Relaxed structures from a DFT study of CH3CCHCCH2 adsorbed on Ni/Si-terminated NiSi(111)

They can include metastable forms and reference structures, such as a clean host or a free molecule. Learned potentials proposed many of the starting structures, and made any amorphous part.

A slab (C5H6Ni42Si48), relaxed in rev-vdW-DF2 with the first 51 atoms held:
101
Lattice="12.2077 0 0 -3.6401 9.4845 0 0 0 25" pbc="T T F"
Si 10.925 0.632 6
Si 5.643 3.794 6
Si 0.36 6.955 6
Ni 10.224 2.833 6.214
Ni 4.942 5.995 6.214
Ni -0.341 9.156 6.214
Si 5.426 0.475 6.349
Si 0.144 3.637 6.349
Si 7.069 6.798 6.349
Si 1.746 1.488 6.425
Si 8.671 4.65 6.425
Si 3.389 7.811 6.425
Ni 3.874 2.291 6.56
Ni -1.409 5.453 6.56
Ni 5.516 8.614 6.56
Si 8.455 1.331 6.774
Si 3.172 4.492 6.774
Si -2.11 7.654 6.774
Ni 6.365 2.25 7.511
Ni 1.083 5.412 7.511
Ni 8.008 8.573 7.511
Ni -0.119 1.743 7.78
Ni 6.806 4.905 7.78
Ni 1.523 8.066 7.78
Si 9.998 2.662 8.517
Si 4.716 5.824 8.517
Si -0.567 8.985 8.517
Ni 2.372 1.702 8.731
Ni 9.297 4.863 8.731
Ni 4.015 8.025 8.731
Si 6.102 0.357 8.942
Si 4.499 2.505 8.866
Si 0.82 3.518 8.942
Si -0.783 5.667 8.866
Si 7.745 6.68 8.942
Si 6.142 8.828 8.866
Ni 8.229 1.16 9.077
Ni 2.947 4.321 9.077
Ni -2.336 7.483 9.077
Si 0.603 0.2 9.291
Si 7.528 3.361 9.291
Si 2.246 6.522 9.291
Ni 10.721 1.119 10.028
Ni 5.438 4.28 10.028
Ni 0.156 7.441 10.028
Ni 4.236 0.612 10.296
Ni -1.046 3.773 10.296
Ni 5.879 6.934 10.296
Si 2.147 1.531 11.033
Si 9.072 4.692 11.033
Si 3.789 7.854 11.033
Ni 6.722 0.575 11.237
Ni 1.443 3.701 11.238
Si 8.858 1.343 11.41
Si 3.582 4.487 11.42
Ni 8.32 6.897 11.358
Si -1.727 7.643 11.431
Si 6.795 8.713 11.428
Si 5.171 2.37 11.488
Si -0.102 5.523 11.466
Ni 7.303 3.157 11.592
Ni 2.039 6.321 11.577
Ni -3.246 9.479 11.566
Si 1.37 8.548 11.726
Si -0.332 2.219 11.791
Si 6.602 5.357 11.795
Ni 9.755 3.12 12.537
Ni 4.503 6.276 12.529
Ni -0.767 9.443 12.522
Ni -2 5.746 12.828
Ni 4.901 8.957 12.825
Ni 3.284 2.601 12.852
Si 1.252 3.391 13.645
Ni 7.358 8.911 13.588
Si 6.526 0.292 13.659
Ni 5.686 2.475 13.744
Ni 0.465 5.625 13.701
Si 0.932 0.161 13.901
Si -0.905 7.489 13.902
Ni 1.28 8.091 13.869
Si 9.472 1.233 14.041
Ni -0.55 1.892 13.985
Si 7.838 3.18 13.96
Si 4.252 4.366 14.04
Ni 6.458 4.998 14.006
Si 2.608 6.227 13.96
Si 8.326 6.542 14.068
Si 5.949 7.227 14.055
Si -1.116 4.09 14.231
Si 4.092 0.846 14.266
C -2.026 8.341 15.199
C 9.121 7.341 15.682
C 3.455 0.475 16.003
C -1.228 9.1 16.208
H 9.593 6.537 16.282
H 8.334 7.813 16.295
H 4.044 2.262 17.075
H 5.209 0.942 17.186
C 4.129 1.165 17.16
H -1.552 8.945 17.25
H 3.691 0.858 18.122

A slab (C5H6Ni42Si48), relaxed in rev-vdW-DF2 with the first 51 atoms held:
101
Lattice="12.2077 0 0 -3.6401 9.4845 0 0 0 25" pbc="T T F"
Si 10.925 0.632 6
Si 5.643 3.794 6
Si 0.36 6.955 6
Ni 10.224 2.833 6.214
Ni 4.942 5.995 6.214
Ni -0.341 9.156 6.214
Si 5.426 0.475 6.349
Si 0.144 3.637 6.349
Si 7.069 6.798 6.349
Si 1.746 1.488 6.425
Si 8.671 4.65 6.425
Si 3.389 7.811 6.425
Ni 3.874 2.291 6.56
Ni -1.409 5.453 6.56
Ni 5.516 8.614 6.56
Si 8.455 1.331 6.774
Si 3.172 4.492 6.774
Si -2.11 7.654 6.774
Ni 6.365 2.25 7.511
Ni 1.083 5.412 7.511
Ni 8.008 8.573 7.511
Ni -0.119 1.743 7.78
Ni 6.806 4.905 7.78
Ni 1.523 8.066 7.78
Si 9.998 2.662 8.517
Si 4.716 5.824 8.517
Si -0.567 8.985 8.517
Ni 2.372 1.702 8.731
Ni 9.297 4.863 8.731
Ni 4.015 8.025 8.731
Si 6.102 0.357 8.942
Si 4.499 2.505 8.866
Si 0.82 3.518 8.942
Si -0.783 5.667 8.866
Si 7.745 6.68 8.942
Si 6.142 8.828 8.866
Ni 8.229 1.16 9.077
Ni 2.947 4.321 9.077
Ni -2.336 7.483 9.077
Si 0.603 0.2 9.291
Si 7.528 3.361 9.291
Si 2.246 6.522 9.291
Ni 10.721 1.119 10.028
Ni 5.438 4.28 10.028
Ni 0.156 7.441 10.028
Ni 4.236 0.612 10.296
Ni -1.046 3.773 10.296
Ni 5.879 6.934 10.296
Si 2.147 1.531 11.033
Si 9.072 4.692 11.033
Si 3.789 7.854 11.033
Ni 1.437 3.704 11.233
Ni 6.688 0.556 11.317
Ni 8.355 6.887 11.278
Si 8.852 1.388 11.365
Si 3.575 4.49 11.426
Si -1.701 7.685 11.423
Si 6.848 8.707 11.425
Si 5.157 2.392 11.454
Si -0.135 5.521 11.485
Ni 2.009 6.3 11.537
Ni 0.389 0.013 11.587
Ni 7.299 3.171 11.555
Si -0.332 2.227 11.797
Si 6.595 5.383 11.811
Si 1.32 8.529 11.894
Ni 4.458 6.296 12.533
Ni 9.742 3.146 12.58
Ni -0.78 9.471 12.591
Ni 4.96 8.954 12.655
Ni 3.279 2.628 12.875
Ni -2.024 5.776 12.861
Si 1.229 3.399 13.635
Ni 5.771 2.571 13.676
Ni 0.386 5.629 13.718
Si 8.098 6.611 13.672
Ni 7.305 8.799 13.694
Si 6.848 0.522 13.831
Si 7.855 3.424 13.878
Si 2.52 6.205 13.857
Si -2.749 9.477 13.934
Si 9.471 1.191 13.953
Ni -0.533 1.834 13.981
Ni 6.333 5.141 14.023
Si -1.055 7.536 13.996
Si 4.203 4.404 14.066
Si 4.26 0.98 14.173
Ni 1.184 8.088 14.218
Si -1.132 4.044 14.289
Si 5.488 7.397 14.295
C 3.025 8.738 15.231
C 4.267 7.988 15.724
C 4.332 0.047 15.801
C 1.871 8.803 16.084
H 2.222 0.105 16.33
H 4.869 8.694 16.332
H 3.995 7.148 16.388
C 3.214 0.055 16.806
H 1.883 8.202 17.007
H 3.297 0.955 17.44
H -0.399 8.652 17.459

A slab (C5H6Ni42Si48), relaxed in rev-vdW-DF2 with the first 51 atoms held:
101
Lattice="12.2077 0 0 -3.6401 9.4845 0 0 0 25" pbc="T T F"
Si 10.925 0.632 6
Si 5.643 3.794 6
Si 0.36 6.955 6
Ni 10.224 2.833 6.214
Ni 4.942 5.995 6.214
Ni -0.341 9.156 6.214
Si 5.426 0.475 6.349
Si 0.144 3.637 6.349
Si 7.069 6.798 6.349
Si 1.746 1.488 6.425
Si 8.671 4.65 6.425
Si 3.389 7.811 6.425
Ni 3.874 2.291 6.56
Ni -1.409 5.453 6.56
Ni 5.516 8.614 6.56
Si 8.455 1.331 6.774
Si 3.172 4.492 6.774
Si -2.11 7.654 6.774
Ni 6.365 2.25 7.511
Ni 1.083 5.412 7.511
Ni 8.008 8.573 7.511
Ni -0.119 1.743 7.78
Ni 6.806 4.905 7.78
Ni 1.523 8.066 7.78
Si 9.998 2.662 8.517
Si 4.716 5.824 8.517
Si -0.567 8.985 8.517
Ni 2.372 1.702 8.731
Ni 9.297 4.863 8.731
Ni 4.015 8.025 8.731
Si 6.102 0.357 8.942
Si 4.499 2.505 8.866
Si 0.82 3.518 8.942
Si -0.783 5.667 8.866
Si 7.745 6.68 8.942
Si 6.142 8.828 8.866
Ni 8.229 1.16 9.077
Ni 2.947 4.321 9.077
Ni -2.336 7.483 9.077
Si 0.603 0.2 9.291
Si 7.528 3.361 9.291
Si 2.246 6.522 9.291
Ni 10.721 1.119 10.028
Ni 5.438 4.28 10.028
Ni 0.156 7.441 10.028
Ni 4.236 0.612 10.296
Ni -1.046 3.773 10.296
Ni 5.879 6.934 10.296
Si 2.147 1.531 11.033
Si 9.072 4.692 11.033
Si 3.789 7.854 11.033
Ni 6.732 0.573 11.245
Ni 1.437 3.703 11.242
Ni 8.322 6.889 11.296
Si 8.865 1.34 11.415
Si 3.579 4.47 11.421
Si -1.735 7.619 11.424
Si 6.814 8.709 11.447
Si 5.176 2.365 11.491
Si -0.12 5.52 11.479
Ni 7.304 3.151 11.601
Ni 2.038 6.314 11.582
Ni -3.24 9.477 11.569
Si 1.383 8.543 11.701
Si -0.336 2.218 11.789
Si 6.618 5.356 11.775
Ni -0.749 9.406 12.44
Ni 9.755 3.123 12.544
Ni 4.51 6.256 12.519
Ni 4.94 8.934 12.838
Ni 3.289 2.557 12.856
Ni -2.007 5.786 12.892
Si 1.26 3.363 13.64
Ni 7.419 8.862 13.637
Si 6.552 0.262 13.677
Ni 0.468 5.602 13.704
Ni 5.681 2.421 13.767
Ni 1.339 8.028 13.822
Si 0.976 0.176 13.914
Si -0.882 7.518 13.931
Ni -0.542 1.877 13.982
Si 7.84 3.119 13.969
Si 4.278 4.326 14.027
Ni 6.48 4.952 13.966
Si 2.621 6.14 13.964
Si 5.989 7.177 14.023
Si 9.495 1.204 14.053
Si 4.092 0.763 14.24
Si -1.111 4.073 14.233
Si 8.37 6.562 14.166
C -1.651 8.685 15.286
C 3.095 0.163 15.805
C 8.809 7.003 15.977
H 2.65 1.031 16.326
C -2.466 7.949 16.274
H 0.126 9.134 16.514
H 8.208 5.194 16.996
H 6.969 6.444 16.973
C 8.058 6.285 17.063
H -2.279 8.187 17.332
H 8.377 6.62 18.063

A slab (C5H6Ni42Si48), relaxed in rev-vdW-DF2 with the first 51 atoms held:
101
Lattice="12.2077 0 0 -3.6401 9.4845 0 0 0 25" pbc="T T F"
Si 10.925 0.632 6
Si 5.643 3.794 6
Si 0.36 6.955 6
Ni 10.224 2.833 6.214
Ni 4.942 5.995 6.214
Ni -0.341 9.156 6.214
Si 5.426 0.475 6.349
Si 0.144 3.637 6.349
Si 7.069 6.798 6.349
Si 1.746 1.488 6.425
Si 8.671 4.65 6.425
Si 3.389 7.811 6.425
Ni 3.874 2.291 6.56
Ni -1.409 5.453 6.56
Ni 5.516 8.614 6.56
Si 8.455 1.331 6.774
Si 3.172 4.492 6.774
Si -2.11 7.654 6.774
Ni 6.365 2.25 7.511
Ni 1.083 5.412 7.511
Ni 8.008 8.573 7.511
Ni -0.119 1.743 7.78
Ni 6.806 4.905 7.78
Ni 1.523 8.066 7.78
Si 9.998 2.662 8.517
Si 4.716 5.824 8.517
Si -0.567 8.985 8.517
Ni 2.372 1.702 8.731
Ni 9.297 4.863 8.731
Ni 4.015 8.025 8.731
Si 6.102 0.357 8.942
Si 4.499 2.505 8.866
Si 0.82 3.518 8.942
Si -0.783 5.667 8.866
Si 7.745 6.68 8.942
Si 6.142 8.828 8.866
Ni 8.229 1.16 9.077
Ni 2.947 4.321 9.077
Ni -2.336 7.483 9.077
Si 0.603 0.2 9.291
Si 7.528 3.361 9.291
Si 2.246 6.522 9.291
Ni 10.721 1.119 10.028
Ni 5.438 4.28 10.028
Ni 0.156 7.441 10.028
Ni 4.236 0.612 10.296
Ni -1.046 3.773 10.296
Ni 5.879 6.934 10.296
Si 2.147 1.531 11.033
Si 9.072 4.692 11.033
Si 3.789 7.854 11.033
Ni 6.712 0.544 11.217
Ni 8.384 6.883 11.223
Ni 1.42 3.725 11.326
Si 8.847 1.316 11.412
Si 3.563 4.487 11.427
Si -1.693 7.661 11.411
Si 5.164 2.367 11.5
Si -0.084 5.539 11.51
Si 6.808 8.689 11.484
Ni 0.379 0.002 11.58
Ni 7.306 3.16 11.585
Ni 2.053 6.335 11.631
Si -0.324 2.21 11.727
Si 6.648 5.383 11.762
Si 1.298 8.557 11.773
Ni 4.521 6.271 12.492
Ni -0.804 9.46 12.534
Ni 9.72 3.097 12.57
Ni 3.277 2.632 12.871
Ni -1.968 5.779 12.864
Ni 4.886 8.895 12.865
Si 6.51 0.35 13.601
Si 8.212 6.543 13.625
Ni 7.367 8.796 13.701
Ni -0.585 1.751 13.845
Ni 5.678 2.547 13.755
Ni 0.533 5.738 13.759
Si 0.929 0.031 13.94
Si 1.304 3.023 13.864
Ni 6.41 4.999 13.94
Si 2.766 6.854 13.888
Si 9.427 1.182 14.024
Si 7.818 3.186 13.98
Si -1.06 7.563 14.045
Ni 1.083 8.31 13.968
Si 4.192 4.409 14.062
Si -1.185 4.065 14.155
Si 5.892 7.191 14.156
Si 4.117 0.98 14.293
C 0.886 4.257 15.244
C 3.145 5.544 15.284
C 1.704 5.327 15.605
C -0.478 4.066 15.913
H 1.34 5.973 16.419
H 4.944 6.2 16.375
H -0.567 3.131 16.483
H -0.768 4.933 16.529
C 3.892 5.943 16.562
H 3.407 6.814 17.036
H 3.878 5.108 17.283

A slab (C5H6Ni42Si48), relaxed in rev-vdW-DF2 with the first 51 atoms held:
101
Lattice="12.2077 0 0 -3.6401 9.4845 0 0 0 25" pbc="T T F"
Si 10.925 0.632 6
Si 5.643 3.794 6
Si 0.36 6.955 6
Ni 10.224 2.833 6.214
Ni 4.942 5.995 6.214
Ni -0.341 9.156 6.214
Si 5.426 0.475 6.349
Si 0.144 3.637 6.349
Si 7.069 6.798 6.349
Si 1.746 1.488 6.425
Si 8.671 4.65 6.425
Si 3.389 7.811 6.425
Ni 3.874 2.291 6.56
Ni -1.409 5.453 6.56
Ni 5.516 8.614 6.56
Si 8.455 1.331 6.774
Si 3.172 4.492 6.774
Si -2.11 7.654 6.774
Ni 6.365 2.25 7.511
Ni 1.083 5.412 7.511
Ni 8.008 8.573 7.511
Ni -0.119 1.743 7.78
Ni 6.806 4.905 7.78
Ni 1.523 8.066 7.78
Si 9.998 2.662 8.517
Si 4.716 5.824 8.517
Si -0.567 8.985 8.517
Ni 2.372 1.702 8.731
Ni 9.297 4.863 8.731
Ni 4.015 8.025 8.731
Si 6.102 0.357 8.942
Si 4.499 2.505 8.866
Si 0.82 3.518 8.942
Si -0.783 5.667 8.866
Si 7.745 6.68 8.942
Si 6.142 8.828 8.866
Ni 8.229 1.16 9.077
Ni 2.947 4.321 9.077
Ni -2.336 7.483 9.077
Si 0.603 0.2 9.291
Si 7.528 3.361 9.291
Si 2.246 6.522 9.291
Ni 10.721 1.119 10.028
Ni 5.438 4.28 10.028
Ni 0.156 7.441 10.028
Ni 4.236 0.612 10.296
Ni -1.046 3.773 10.296
Ni 5.879 6.934 10.296
Si 2.147 1.531 11.033
Si 9.072 4.692 11.033
Si 3.789 7.854 11.033
Ni 1.44 3.725 11.232
Ni 8.362 6.886 11.226
Ni 6.677 0.544 11.325
Si 8.845 1.344 11.41
Si 5.165 2.394 11.432
Si 3.572 4.523 11.382
Si -1.705 7.674 11.394
Si -0.085 5.531 11.482
Si 6.806 8.707 11.457
Ni 0.378 0.003 11.568
Ni 7.314 3.164 11.575
Ni 2.041 6.358 11.616
Si -0.322 2.222 11.791
Si 6.62 5.385 11.776
Si 1.276 8.541 11.888
Ni 9.777 3.134 12.548
Ni 4.474 6.285 12.518
Ni -0.848 9.472 12.581
Ni 3.258 2.66 12.785
Ni -1.975 5.741 12.817
Ni 4.899 8.948 12.812
Si 1.253 3.451 13.619
Si 8.227 6.6 13.623
Ni 5.757 2.534 13.657
Ni 0.459 5.701 13.736
Ni 7.34 8.856 13.689
Si 0.884 0.073 13.922
Si 6.626 0.364 13.882
Si 7.882 3.219 13.937
Si 9.482 1.232 14.017
Ni -0.531 1.879 13.987
Si 4.244 4.354 14.007
Ni 6.434 5.014 13.967
Si -1.217 7.525 14.001
Si 2.644 6.194 14.12
Si 5.877 7.218 14.089
Ni 0.869 8.306 14.113
Si 4.107 1.121 14.158
Si -1.085 4.087 14.261
C 2.51 8.654 15.29
C 3.18 7.35 15.586
H 4.285 7.398 15.691
C 3.996 0.365 15.85
C 1.38 8.94 16.136
H 1.875 0.38 16.282
H 2.784 6.903 16.516
C 2.847 0.53 16.79
H 1.273 8.331 17.046
H 2.82 1.562 17.178
H -0.737 9.315 17.639
